Relaxed structures from a DFT study of GaEt3 adsorbed on hydroxylated β-Ga2O3(010), with 5.8 terminal OH and 5.8 bridging OH per nm²

They can include metastable forms and reference structures, such as a clean host or a free molecule. Learned potentials proposed many of the starting structures, and made any amorphous part.

A slab (C6Ga49H47O88), relaxed in r2SCAN+rVV10 with the first 64 atoms held:
190
Lattice="11.595 0 0 -2.9132 11.8541 0 0 0 33" pbc="T T F"
H 0.086 2.013 5
H 5.877 2.017 5.003
H 3.481 5.823 5.08
H 9.279 5.826 5.08
H 0.776 6.104 5.14
H 6.575 6.106 5.142
H 3.143 9.469 5.338
H 8.938 9.467 5.337
O 2.661 6.245 5.365
O 8.458 6.245 5.366
O -0.102 5.953 5.536
O 5.697 5.956 5.538
O 2.764 10.25 5.752
O 8.56 10.249 5.751
O -0.211 1.915 5.909
O 5.583 1.913 5.912
H -0.789 7.461 6.334
H 5.008 7.463 6.335
H 4.661 0.448 6.402
H 10.461 0.448 6.402
H -1.98 11.414 6.382
H 3.818 11.414 6.382
H 4.384 3.201 6.571
H 10.173 3.206 6.567
Ga 0.117 4.928 7.009
Ga 5.914 4.929 7.009
Ga 2.827 6.977 6.999
Ga 8.624 6.977 7
O 1.466 0.061 7.066
O 7.263 0.061 7.067
O -1.32 7.886 7.054
O 4.476 7.888 7.054
O 1.3 11.826 7.138
O 7.098 11.827 7.137
O 1.547 3.789 7.156
O 7.344 3.789 7.156
O 4.306 3.982 7.152
O 10.102 3.982 7.155
O 1.374 8.075 7.207
O 7.172 8.075 7.207
Ga 1.709 9.922 7.244
Ga 7.506 9.922 7.244
Ga 1.116 1.959 7.26
Ga 6.912 1.959 7.261
Ga 2.921 4.041 8.534
Ga 8.717 4.042 8.535
Ga 4.236 1.048 8.644
Ga 10.034 1.049 8.644
O 2.686 2.036 8.598
O 8.483 2.036 8.598
O 0.06 5.902 8.586
O 5.857 5.903 8.587
O 2.857 5.961 8.554
O 8.654 5.961 8.554
Ga -0.029 7.827 8.558
Ga 5.768 7.827 8.558
O 0.17 9.835 8.603
O 5.967 9.835 8.604
Ga -1.381 10.825 8.586
Ga 4.416 10.825 8.587
O 2.834 9.941 8.747
O 8.632 9.941 8.747
O 0.025 1.931 8.768
O 5.823 1.93 8.769
O 4.152 3.977 10.049
O -1.291 7.877 10.041
O 4.504 7.879 10.039
O 1.544 3.846 10.136
O 7.337 3.851 10.135
O 9.945 3.982 10.05
Ga -0.034 4.837 10.069
Ga 5.761 4.843 10.075
Ga 2.898 6.998 10.075
Ga 8.696 7.002 10.074
O 1.33 8.009 10.138
O 7.128 8.014 10.139
O 4.277 0.046 10.187
O 10.072 0.05 10.188
Ga 1.328 1.869 10.222
Ga 7.125 1.875 10.218
Ga 1.547 9.988 10.21
Ga 7.349 9.994 10.213
O -1.4 11.814 10.157
O 4.393 11.82 10.151
Ga 2.991 4.036 11.568
Ga 8.78 4.051 11.568
O 0.049 5.893 11.575
O 5.84 5.902 11.58
O 2.82 5.953 11.594
O 8.606 5.967 11.597
Ga -0.125 7.811 11.568
Ga 5.673 7.82 11.562
O 0.092 9.798 11.643
O 5.891 9.803 11.644
Ga 4.35 1.058 11.731
Ga 10.152 1.071 11.73
O 0.176 1.924 11.748
O 2.776 2.055 11.658
O 8.57 2.064 11.651
O 2.707 9.937 11.739
O 8.506 9.944 11.745
Ga -1.476 10.811 11.712
Ga 4.319 10.806 11.695
O 5.96 1.933 11.75
O 4.293 3.986 13.014
O 10.075 4.001 13.01
O -1.413 7.848 13.02
O 4.379 7.864 13.006
Ga 0.073 4.877 13.094
Ga 5.868 4.893 13.105
Ga 2.804 6.958 13.134
Ga 8.593 6.969 13.141
Ga 7.215 1.905 13.232
O 1.636 3.898 13.184
O 7.424 3.91 13.172
O 1.247 7.94 13.154
O 7.039 7.964 13.164
Ga 1.441 9.946 13.223
Ga 7.24 9.971 13.23
O 4.371 11.831 13.233
O 4.281 0.025 13.251
O 10.069 0.041 13.251
Ga 1.423 1.888 13.264
O -1.426 11.822 13.265
Ga 3.189 4.003 14.532
Ga 8.989 4 14.538
Ga -0.299 7.84 14.534
Ga 5.489 7.871 14.52
O 2.828 2.152 14.624
O 8.577 2.156 14.616
O 0.113 5.95 14.602
O 5.908 5.983 14.607
O 0.041 9.686 14.574
O 5.828 9.72 14.599
O 0.05 1.955 14.662
O 2.872 5.892 14.666
O 8.658 5.897 14.669
O 2.742 9.873 14.743
O 8.527 9.896 14.737
Ga 4.231 0.998 14.828
Ga 10.021 1.04 14.814
O 5.89 1.941 14.778
Ga -1.407 10.787 14.807
Ga 4.372 10.811 14.775
H -0.021 2.741 15.239
H -0.316 5.459 15.342
H 5.463 5.511 15.347
H 3.386 6.409 15.36
H 9.171 6.399 15.367
H 2.185 10.312 15.439
H 6.464 1.527 15.466
H 7.996 10.296 15.465
H 5.117 3.37 15.744
O 10.343 4.012 15.845
O 4.487 4.094 15.915
O -1.345 7.509 16.027
O 4.401 7.548 15.985
O 1.52 11.748 16.248
H 3.943 8.311 16.347
O 4.373 11.851 16.269
O 7.282 11.851 16.276
O -1.221 11.501 16.441
H 7.222 4.228 16.494
H 1.705 4.317 16.527
H -1.678 8.279 16.496
H 0.904 0.111 16.745
H 0.65 11.637 16.677
H 6.42 11.745 16.707
H 10.053 4.029 16.762
H 3.553 11.724 16.769
C 7.399 4.537 17.537
H 8.339 5.102 17.547
H 0.657 5.279 17.543
H 6.136 6.302 17.529
C 1.543 4.635 17.569
H 2.885 6.325 17.709
H 2.751 1.723 17.783
H 5.297 1.941 17.896
Ga 4.491 4.371 18.014
H 7.551 3.617 18.108
H 1.283 3.728 18.118
C 6.224 5.357 18.075
C 2.76 5.338 18.168
C 4.635 2.473 18.593
C 3.311 1.721 18.723
H 3.441 0.673 19.016
H 6.433 5.633 19.115
H 2.568 5.533 19.229
H 2.667 2.186 19.475
H 5.168 2.459 19.551

A slab (C6Ga49H47O88), relaxed in r2SCAN+rVV10 with the first 64 atoms held:
190
Lattice="11.595 0 0 -2.9132 11.8541 0 0 0 33" pbc="T T F"
H 0.086 2.013 5
H 5.877 2.017 5.003
H 3.481 5.823 5.08
H 9.279 5.826 5.08
H 0.776 6.104 5.14
H 6.575 6.106 5.142
H 3.143 9.469 5.338
H 8.938 9.467 5.337
O 2.661 6.245 5.365
O 8.458 6.245 5.366
O -0.102 5.953 5.536
O 5.697 5.956 5.538
O 2.764 10.25 5.752
O 8.56 10.249 5.751
O -0.211 1.915 5.909
O 5.583 1.913 5.912
H -0.789 7.461 6.334
H 5.008 7.463 6.335
H 4.661 0.448 6.402
H 10.461 0.448 6.402
H -1.98 11.414 6.382
H 3.818 11.414 6.382
H 4.384 3.201 6.571
H 10.173 3.206 6.567
Ga 0.117 4.928 7.009
Ga 5.914 4.929 7.009
Ga 2.827 6.977 6.999
Ga 8.624 6.977 7
O 1.466 0.061 7.066
O 7.263 0.061 7.067
O -1.32 7.886 7.054
O 4.476 7.888 7.054
O 1.3 11.826 7.138
O 7.098 11.827 7.137
O 1.547 3.789 7.156
O 7.344 3.789 7.156
O 4.306 3.982 7.152
O 10.102 3.982 7.155
O 1.374 8.075 7.207
O 7.172 8.075 7.207
Ga 1.709 9.922 7.244
Ga 7.506 9.922 7.244
Ga 1.116 1.959 7.26
Ga 6.912 1.959 7.261
Ga 2.921 4.041 8.534
Ga 8.717 4.042 8.535
Ga 4.236 1.048 8.644
Ga 10.034 1.049 8.644
O 2.686 2.036 8.598
O 8.483 2.036 8.598
O 0.06 5.902 8.586
O 5.857 5.903 8.587
O 2.857 5.961 8.554
O 8.654 5.961 8.554
Ga -0.029 7.827 8.558
Ga 5.768 7.827 8.558
O 0.17 9.835 8.603
O 5.967 9.835 8.604
Ga -1.381 10.825 8.586
Ga 4.416 10.825 8.587
O 2.834 9.941 8.747
O 8.632 9.941 8.747
O 0.025 1.931 8.768
O 5.823 1.93 8.769
O 4.152 3.979 10.049
O 9.947 3.983 10.05
O -1.291 7.877 10.042
O 4.504 7.88 10.038
O 1.544 3.847 10.135
O 7.338 3.851 10.133
Ga -0.033 4.838 10.071
Ga 5.762 4.843 10.074
Ga 2.899 6.998 10.076
Ga 8.696 7.002 10.073
O 1.33 8.008 10.139
O 7.128 8.014 10.138
O 4.277 0.046 10.187
O 10.073 0.05 10.188
Ga 1.329 1.87 10.22
Ga 7.126 1.874 10.216
Ga 1.546 9.987 10.21
Ga 7.349 9.993 10.213
O -1.4 11.815 10.156
O 4.393 11.819 10.151
O 8.572 2.063 11.647
Ga 2.991 4.039 11.569
Ga 8.782 4.052 11.566
O 0.049 5.891 11.579
O 5.842 5.903 11.578
O 2.82 5.955 11.597
O 8.606 5.967 11.596
Ga -0.125 7.809 11.569
Ga 5.673 7.82 11.562
O 0.093 9.796 11.645
O 5.892 9.802 11.643
Ga 4.351 1.057 11.731
Ga 10.154 1.07 11.729
O 0.177 1.925 11.747
O 5.961 1.933 11.748
O 2.778 2.057 11.656
O 2.706 9.934 11.739
O 8.507 9.943 11.745
Ga -1.475 10.81 11.71
Ga 4.319 10.803 11.693
O 4.293 3.993 13.017
O 10.073 4.005 13.012
O -1.414 7.846 13.02
O 4.379 7.86 13.007
Ga 0.072 4.877 13.1
Ga 5.87 4.896 13.103
Ga 2.803 6.956 13.14
Ga 8.593 6.967 13.141
Ga 7.22 1.901 13.224
O 1.638 3.901 13.184
O 7.424 3.91 13.168
O 1.245 7.937 13.159
O 7.041 7.964 13.164
Ga 1.441 9.945 13.224
Ga 7.244 9.972 13.232
O 4.373 11.828 13.229
O 4.283 0.026 13.253
O 10.076 0.041 13.251
Ga 1.432 1.889 13.258
O -1.423 11.823 13.261
Ga 3.19 4.004 14.536
Ga 8.979 3.998 14.534
Ga -0.301 7.839 14.536
Ga 5.494 7.871 14.518
O 2.839 2.152 14.612
O 8.581 2.151 14.599
O 0.102 5.943 14.615
O 5.902 5.978 14.61
O 0.043 9.687 14.578
O 5.834 9.718 14.598
O 0.054 1.959 14.654
O 2.857 5.891 14.678
O 8.639 5.899 14.673
O 2.743 9.878 14.737
O 8.532 9.906 14.743
Ga 4.241 1.001 14.829
Ga 10.025 1.043 14.813
O 5.893 1.952 14.763
Ga -1.402 10.794 14.806
Ga 4.376 10.807 14.772
H 0.036 2.715 15.268
H -0.352 5.455 15.345
H 5.432 5.513 15.341
H 3.373 6.412 15.367
H 9.162 6.399 15.365
H 2.193 10.305 15.442
H 6.468 1.571 15.465
H 8.001 10.313 15.469
H 5.139 3.418 15.717
O 10.297 4.043 15.866
O 4.493 4.118 15.925
O -1.36 7.518 16.022
O 4.4 7.539 15.971
O 10.205 0.009 16.28
O 1.535 11.779 16.27
O 4.402 11.831 16.272
H 4.031 8.292 16.439
O -1.193 11.518 16.436
H 1.642 3.908 16.488
H 7.134 3.864 16.508
H -1.708 8.292 16.472
H 0.952 0.161 16.739
H 0.656 11.643 16.671
H 6.428 11.747 16.703
H 9.985 4.06 16.776
H 3.578 11.724 16.77
H 2.831 1.874 17.536
H 8.169 2.805 17.468
H 0.574 2.937 17.487
C 7.327 3.505 17.532
C 1.479 3.555 17.522
H 5.91 1.873 17.7
H 6.118 6.503 17.834
Ga 4.367 3.873 18.047
C 2.687 2.812 18.082
H 7.647 4.381 18.1
H 1.242 4.453 18.098
H 3.585 6.298 18.083
C 6.086 2.856 18.153
C 4.278 5.734 18.716
C 5.62 6.461 18.806
H 2.478 2.522 19.118
H 6.293 2.642 19.208
H 5.519 7.494 19.157
H 6.3 5.954 19.497
H 3.808 5.696 19.706

A slab (C6Ga49H47O88), relaxed in r2SCAN+rVV10 with the first 64 atoms held:
190
Lattice="11.595 0 0 -2.9132 11.8541 0 0 0 33" pbc="T T F"
H 0.086 2.013 5
H 5.877 2.017 5.003
H 3.481 5.823 5.08
H 9.279 5.826 5.08
H 0.776 6.104 5.14
H 6.575 6.106 5.142
H 3.143 9.469 5.338
H 8.938 9.467 5.337
O 2.661 6.245 5.365
O 8.458 6.245 5.366
O -0.102 5.953 5.536
O 5.697 5.956 5.538
O 2.764 10.25 5.752
O 8.56 10.249 5.751
O -0.211 1.915 5.909
O 5.583 1.913 5.912
H -0.789 7.461 6.334
H 5.008 7.463 6.335
H 4.661 0.448 6.402
H 10.461 0.448 6.402
H -1.98 11.414 6.382
H 3.818 11.414 6.382
H 4.384 3.201 6.571
H 10.173 3.206 6.567
Ga 0.117 4.928 7.009
Ga 5.914 4.929 7.009
Ga 2.827 6.977 6.999
Ga 8.624 6.977 7
O 1.466 0.061 7.066
O 7.263 0.061 7.067
O -1.32 7.886 7.054
O 4.476 7.888 7.054
O 1.3 11.826 7.138
O 7.098 11.827 7.137
O 1.547 3.789 7.156
O 7.344 3.789 7.156
O 4.306 3.982 7.152
O 10.102 3.982 7.155
O 1.374 8.075 7.207
O 7.172 8.075 7.207
Ga 1.709 9.922 7.244
Ga 7.506 9.922 7.244
Ga 1.116 1.959 7.26
Ga 6.912 1.959 7.261
Ga 2.921 4.041 8.534
Ga 8.717 4.042 8.535
Ga 4.236 1.048 8.644
Ga 10.034 1.049 8.644
O 2.686 2.036 8.598
O 8.483 2.036 8.598
O 0.06 5.902 8.586
O 5.857 5.903 8.587
O 2.857 5.961 8.554
O 8.654 5.961 8.554
Ga -0.029 7.827 8.558
Ga 5.768 7.827 8.558
O 0.17 9.835 8.603
O 5.967 9.835 8.604
Ga -1.381 10.825 8.586
Ga 4.416 10.825 8.587
O 2.834 9.941 8.747
O 8.632 9.941 8.747
O 0.025 1.931 8.768
O 5.823 1.93 8.769
O 4.15 3.981 10.048
O 9.949 3.978 10.045
O -1.294 7.885 10.039
O 4.505 7.882 10.039
O 1.54 3.849 10.133
O 7.338 3.845 10.133
Ga -0.036 4.84 10.071
Ga 5.762 4.839 10.071
Ga 2.897 7.005 10.069
Ga 8.695 7.007 10.065
O 1.33 8.017 10.14
O 7.128 8.016 10.14
O 4.273 0.05 10.191
O 10.075 0.047 10.189
Ga 1.328 1.87 10.221
Ga 7.126 1.865 10.221
Ga 1.55 9.995 10.214
Ga 7.347 9.993 10.216
O -1.402 11.814 10.156
O 4.396 11.811 10.159
Ga 2.982 4.046 11.563
Ga 8.781 4.036 11.557
O 0.045 5.91 11.571
O 5.851 5.905 11.571
O 2.813 5.964 11.587
O 8.614 5.956 11.577
Ga -0.127 7.825 11.562
Ga 5.67 7.822 11.565
O 5.89 9.8 11.65
Ga 4.348 1.065 11.738
Ga 10.152 1.059 11.736
O 0.171 1.922 11.742
O 5.968 1.917 11.743
O 2.773 2.064 11.658
O 8.575 2.054 11.659
O 0.091 9.801 11.652
O 2.706 9.943 11.749
Ga -1.479 10.815 11.712
Ga 4.321 10.811 11.716
O 8.506 9.938 11.752
O 4.288 4.013 12.999
O 10.089 4.012 12.993
O -1.417 7.847 13.025
O 4.384 7.851 13.017
Ga 0.078 4.905 13.094
Ga 5.878 4.891 13.09
Ga 2.803 6.961 13.13
Ga 8.594 6.955 13.111
O 1.629 3.921 13.171
O 7.432 3.902 13.162
O 1.243 7.945 13.165
O 7.048 7.948 13.166
Ga 1.448 9.967 13.238
Ga 7.245 9.953 13.242
O 4.26 0.037 13.262
O 10.071 0.025 13.26
Ga 1.407 1.903 13.259
Ga 7.201 1.889 13.258
O -1.438 11.832 13.257
O 4.365 11.823 13.267
Ga 3.212 4.003 14.522
Ga 9.005 3.977 14.505
Ga 5.488 7.848 14.538
Ga -0.281 7.852 14.52
O 0.009 1.981 14.631
O 5.813 1.973 14.638
O 2.782 2.176 14.624
O 8.577 2.156 14.633
O 8.629 5.868 14.638
O 0.066 5.966 14.631
O 5.901 5.954 14.61
O 0.038 9.694 14.593
O 5.843 9.69 14.588
O 2.848 5.892 14.66
O 2.742 9.889 14.742
Ga 4.202 1.032 14.833
Ga 10.006 1.023 14.824
O 8.553 9.889 14.785
Ga -1.393 10.826 14.813
Ga 4.394 10.797 14.815
H -0.024 2.741 15.238
H 5.777 2.737 15.241
H -0.396 5.43 15.33
H 5.441 5.463 15.334
H 9.134 6.359 15.332
H 3.366 6.402 15.354
H 2.212 10.3 15.467
H 8.014 10.361 15.476
O 10.332 4.066 15.846
O 4.532 4.049 15.871
O 4.424 7.505 16.015
O -1.504 7.656 15.987
H 9.459 8.393 15.982
O 1.547 11.842 16.282
O 7.344 11.825 16.27
H 1.442 7.596 16.43
H 4.002 8.262 16.433
O 4.579 11.543 16.436
O -1.21 11.682 16.375
H 0.856 0.143 16.712
H 6.669 0.091 16.741
H 0.686 11.703 16.713
H 6.481 11.664 16.691
H 4.215 4.104 16.777
H 10.042 4.163 16.76
H 1.35 5.143 17.035
H 8.333 5.593 17.206
H 2.897 5.845 17.543
C 1.237 7.28 17.466
H 8.38 9.379 17.637
C 1.812 5.881 17.699
Ga -0.701 7.466 17.941
H 1.78 8.01 18.08
H -0.756 10.003 18.131
C 8.506 5.654 18.285
H -1.029 4.928 18.389
C 9.987 5.827 18.639
H 7.915 6.504 18.632
C 8.807 9.483 18.642
H 8.066 4.755 18.731
H 1.622 5.544 18.721
C -1.283 9.21 18.671
H 8.556 10.497 18.971
H 8.258 8.79 19.285
H 10.076 5.898 19.73
H -0.923 9.265 19.706

A slab (Ga48H32O88), relaxed in r2SCAN+rVV10 with the first 64 atoms held:
168
Lattice="11.595 0 0 -2.9132 11.8541 0 0 0 29" pbc="T T F"
H 0.086 2.013 5
H 5.877 2.017 5.003
H 3.481 5.823 5.08
H 9.279 5.826 5.08
H 0.776 6.104 5.14
H 6.575 6.106 5.142
H 3.143 9.469 5.338
H 8.938 9.467 5.337
O 2.661 6.245 5.365
O 8.458 6.245 5.366
O -0.102 5.953 5.536
O 5.697 5.956 5.538
O 2.764 10.25 5.752
O 8.56 10.249 5.751
O -0.211 1.915 5.909
O 5.583 1.913 5.912
H -0.789 7.461 6.334
H 5.008 7.463 6.335
H 4.661 0.448 6.402
H 10.461 0.448 6.402
H -1.98 11.414 6.382
H 3.818 11.414 6.382
H 4.384 3.201 6.571
H 10.173 3.206 6.567
Ga 0.117 4.928 7.009
Ga 5.914 4.929 7.009
Ga 2.827 6.977 6.999
Ga 8.624 6.977 7
O 1.466 0.061 7.066
O 7.263 0.061 7.067
O -1.32 7.886 7.054
O 4.476 7.888 7.054
O 1.3 11.826 7.138
O 7.098 11.827 7.137
O 1.547 3.789 7.156
O 7.344 3.789 7.156
O 4.306 3.982 7.152
O 10.102 3.982 7.155
O 1.374 8.075 7.207
O 7.172 8.075 7.207
Ga 1.709 9.922 7.244
Ga 7.506 9.922 7.244
Ga 1.116 1.959 7.26
Ga 6.912 1.959 7.261
Ga 2.921 4.041 8.534
Ga 8.717 4.042 8.535
Ga 4.236 1.048 8.644
Ga 10.034 1.049 8.644
O 2.686 2.036 8.598
O 8.483 2.036 8.598
O 0.06 5.902 8.586
O 5.857 5.903 8.587
O 2.857 5.961 8.554
O 8.654 5.961 8.554
Ga -0.029 7.827 8.558
Ga 5.768 7.827 8.558
O 0.17 9.835 8.603
O 5.967 9.835 8.604
Ga -1.381 10.825 8.586
Ga 4.416 10.825 8.587
O 2.834 9.941 8.747
O 8.632 9.941 8.747
O 0.025 1.931 8.768
O 5.823 1.93 8.769
O 9.947 3.981 10.048
O -1.293 7.881 10.039
O 4.506 7.876 10.042
O 1.543 3.848 10.137
O 7.338 3.852 10.132
O 4.151 3.982 10.051
Ga -0.033 4.838 10.07
Ga 5.761 4.848 10.082
Ga 2.897 7.001 10.072
Ga 8.696 7.004 10.072
O 1.328 8.012 10.137
O 7.128 8.012 10.142
O 4.276 0.046 10.185
O 10.072 0.048 10.188
Ga 1.328 1.872 10.222
Ga 7.126 1.874 10.215
Ga 1.545 9.989 10.208
Ga 7.347 9.991 10.215
O -1.403 11.815 10.157
O 4.393 11.818 10.152
Ga 2.992 4.043 11.574
Ga 8.779 4.051 11.56
O 0.046 5.9 11.572
O 5.843 5.896 11.596
O 2.815 5.96 11.591
O 8.611 5.967 11.592
Ga -0.131 7.817 11.566
Ga 5.671 7.813 11.571
O 0.085 9.805 11.643
O 5.891 9.797 11.646
Ga 4.349 1.063 11.724
Ga 10.153 1.066 11.73
O 0.175 1.921 11.749
O 5.961 1.933 11.742
O 2.775 2.059 11.656
O 8.572 2.062 11.651
O 2.703 9.936 11.739
Ga -1.483 10.817 11.714
Ga 4.319 10.801 11.694
O 8.501 9.943 11.752
O 4.287 3.989 13.018
O 10.085 4.003 13.002
O -1.424 7.853 13.017
O 4.38 7.866 13.015
Ga 0.081 4.886 13.091
Ga 5.865 4.886 13.129
Ga 2.796 6.976 13.124
Ga 8.588 6.963 13.138
O 1.232 7.952 13.149
O 4.276 0.032 13.246
Ga 7.214 1.902 13.224
O 1.633 3.901 13.184
O 7.434 3.914 13.16
O 7.032 7.95 13.18
Ga 1.43 9.955 13.219
Ga 7.233 9.961 13.238
O 4.376 11.826 13.23
O 10.067 0.036 13.252
Ga 1.428 1.898 13.263
O -1.43 11.83 13.267
Ga 8.991 3.998 14.51
Ga 5.477 7.848 14.543
Ga -0.31 7.851 14.529
O 2.825 2.159 14.624
O 8.577 2.16 14.62
Ga 3.202 4.014 14.551
O 2.826 5.915 14.643
O 5.867 5.945 14.65
O 0.087 5.956 14.605
O 0.039 9.697 14.584
O 5.826 9.708 14.601
O 0.044 1.957 14.664
O 5.896 1.962 14.728
O 8.637 5.889 14.672
O 2.732 9.887 14.738
O 8.53 9.908 14.748
Ga 4.25 1.031 14.806
Ga 10.016 1.036 14.81
Ga -1.406 10.805 14.812
Ga 4.376 10.808 14.773
H -0.027 2.744 15.235
H -0.361 5.469 15.336
H 6.462 1.613 15.447
H 5.367 5.465 15.366
H 3.329 6.4 15.357
H 9.165 6.397 15.358
H 2.183 10.307 15.441
H 7.995 10.312 15.47
O 10.315 4.034 15.86
O 4.276 4.297 16.027
O -1.373 7.521 16.014
O 4.402 7.564 16.018
O 4.434 -0.001 16.285
O 10.184 0.004 16.282
O 4.382 11.812 16.288
H 4.657 3.506 16.414
H -1.746 8.298 16.439
H 3.974 8.348 16.371
O -1.218 11.524 16.448
H 0.908 0.146 16.736
H 0.633 11.709 16.665
H 3.526 11.735 16.738
H 6.402 11.737 16.695
H 10.021 4.036 16.775

The free adsorbate (C6GaH15), relaxed in r2SCAN+rVV10:
22
C6GaH15
Ga 0.186 0.401 -0.002
C -2.798 0.682 -0.283
C -1.494 1.435 -0.018
H -3.662 1.352 -0.294
H -2.779 0.168 -1.246
H -2.985 -0.078 0.477
H -1.545 1.946 0.952
H -1.362 2.243 -0.747
C 3.147 0.551 -0.2
C 1.878 1.403 -0.178
H 3.141 -0.155 -1.034
H 4.053 1.156 -0.296
H 3.249 -0.041 0.713
H 1.917 2.129 0.643
H 1.808 2.014 -1.085
C -0.971 -2.341 0.478
C 0.311 -1.558 0.196
H -1.454 -2.005 1.398
H -1.702 -2.22 -0.324
H -0.782 -3.413 0.586
H 0.792 -1.93 -0.718
H 1.052 -1.741 0.983
